Relaxed structures from a DFT study of the bcc W(110) / one sheet of graphene / fcc Cu(111) junction

They can include metastable forms and reference structures, such as a clean host or a free molecule. Learned potentials proposed many of the starting structures, and made any amorphous part.

One of the parted halves (C18Cu45), relaxed in r2SCAN+rVV10 with the first 18 atoms held:
63
Lattice="4.3613 0 0 -2.1806 11.0555 0 0 0 36" pbc="T T F"
Cu 0.017 0.177 26.931
Cu 2.197 1.406 26.931
Cu 0.017 2.634 26.931
Cu 2.197 3.862 26.931
Cu 0.017 5.091 26.931
Cu 2.197 6.319 26.931
Cu 0.017 7.548 26.931
Cu 2.197 8.776 26.931
Cu 0.017 10.004 26.931
Cu 1.441 0.177 29.004
Cu 3.622 1.406 29.004
Cu 1.441 2.634 29.004
Cu -0.739 3.862 29.004
Cu 1.441 5.091 29.004
Cu -0.739 6.319 29.004
Cu 1.441 7.548 29.004
Cu -0.739 8.776 29.004
Cu 1.441 10.004 29.004
C 0.277 0.204 17.434
C 3.188 0.204 17.434
C 1.008 1.433 17.433
C 2.458 1.432 17.434
C 0.277 2.66 17.434
C 3.188 2.661 17.434
C 1.008 3.889 17.434
C 2.458 3.889 17.435
C 0.277 5.117 17.435
C 3.188 5.118 17.435
C 1.008 6.346 17.435
C 2.458 6.346 17.436
C -1.173 7.575 17.435
C 0.277 7.574 17.435
C 1.008 8.803 17.434
C 2.458 8.802 17.435
C -1.173 10.031 17.434
C 0.277 10.031 17.435
Cu 0.11 0.155 20.743
Cu 2.291 1.384 20.744
Cu 0.111 2.612 20.744
Cu 2.291 3.84 20.744
Cu 0.111 5.069 20.744
Cu 2.292 6.297 20.744
Cu 0.111 7.526 20.744
Cu 2.291 8.754 20.744
Cu 0.11 9.983 20.744
Cu 1.53 0.167 22.8
Cu 3.711 1.395 22.8
Cu 1.53 2.624 22.8
Cu -0.65 3.852 22.8
Cu 1.53 5.08 22.799
Cu -0.65 6.309 22.8
Cu 1.531 7.537 22.8
Cu -0.65 8.765 22.8
Cu 1.53 9.994 22.8
Cu 2.954 0.172 24.865
Cu 0.774 1.4 24.865
Cu 2.955 2.628 24.865
Cu 0.774 3.857 24.865
Cu 2.954 5.085 24.865
Cu 0.774 6.314 24.865
Cu -1.407 7.542 24.865
Cu 0.774 8.77 24.865
Cu -1.407 9.999 24.865

One of the parted halves (C18W35), relaxed in r2SCAN+rVV10 with the first 14 atoms held:
53
Lattice="4.3613 0 0 -2.1806 11.0555 0 0 0 36" pbc="T T F"
W 2.181 0 6.5
W 0 1.579 6.5
W 2.181 3.159 6.5
W 0 4.738 6.5
W 2.181 6.317 6.5
W 0 7.897 6.5
W 2.181 9.476 6.5
W 0 0 8.76
W 2.181 1.579 8.76
W 0 3.159 8.76
W 2.181 4.738 8.76
W 0 6.317 8.76
W 2.181 7.897 8.76
W 0 9.476 8.76
W 2.181 0.007 11.025
W -0.001 1.583 11.029
W 2.179 3.158 11.028
W -0.001 4.734 11.027
W 2.181 6.315 11.017
W 0.001 7.898 11.014
W 2.182 9.481 11.016
W 2.179 7.897 13.239
W -0.003 0.024 13.289
W 2.179 1.595 13.3
W 0 3.151 13.298
W 2.177 4.717 13.293
W -0.003 6.303 13.261
W -0.002 9.491 13.256
W -0.022 1.545 15.511
W 2.16 3.188 15.491
W -0.031 4.784 15.539
W 2.15 6.344 15.483
W -0.032 7.903 15.45
W 2.15 9.458 15.474
W -0.031 11.022 15.531
C 0.837 6.67 17.631
C -1.342 7.935 17.597
C 0.837 9.196 17.62
C 2.285 6.67 17.704
C 0.103 7.933 17.674
C 2.284 9.199 17.694
C -1.349 10.456 17.742
C 0.104 5.411 17.818
C 3.012 5.418 17.794
C 0.104 10.459 17.785
C 0.093 0.627 18.043
C 3.009 0.611 18.088
C 2.272 4.204 18.123
C 0.829 4.215 18.154
C 0.832 1.804 18.382
C 2.268 1.795 18.422
C 3.011 3.018 18.409
C 0.089 3.025 18.453

One of the parted halves (Cu45), relaxed in r2SCAN+rVV10 with the first 18 atoms held:
45
Lattice="4.3613 0 0 -2.1806 11.0555 0 0 0 36" pbc="T T F"
Cu 0.017 0.177 26.931
Cu 2.197 1.406 26.931
Cu 0.017 2.634 26.931
Cu 2.197 3.862 26.931
Cu 0.017 5.091 26.931
Cu 2.197 6.319 26.931
Cu 0.017 7.548 26.931
Cu 2.197 8.776 26.931
Cu 0.017 10.004 26.931
Cu 1.441 0.177 29.004
Cu 3.622 1.406 29.004
Cu 1.441 2.634 29.004
Cu -0.739 3.862 29.004
Cu 1.441 5.091 29.004
Cu -0.739 6.319 29.004
Cu 1.441 7.548 29.004
Cu -0.739 8.776 29.004
Cu 1.441 10.004 29.004
Cu 0.096 0.162 20.741
Cu 2.276 1.389 20.743
Cu 0.098 2.619 20.743
Cu 2.28 3.847 20.743
Cu 0.098 5.075 20.742
Cu 2.277 6.303 20.743
Cu 0.095 7.533 20.742
Cu 2.275 8.76 20.743
Cu 0.095 9.989 20.741
Cu 1.521 0.171 22.798
Cu 3.701 1.4 22.799
Cu 1.521 2.628 22.799
Cu -0.66 3.857 22.799
Cu 1.52 5.084 22.799
Cu -0.659 6.313 22.798
Cu 1.52 7.541 22.798
Cu -0.659 8.77 22.798
Cu 1.521 9.998 22.798
Cu 2.949 0.174 24.865
Cu 0.769 1.403 24.865
Cu 2.95 2.631 24.865
Cu 0.768 3.859 24.865
Cu 2.95 5.088 24.865
Cu 0.768 6.316 24.865
Cu -1.411 7.545 24.865
Cu 0.769 8.773 24.865
Cu -1.411 10.001 24.865
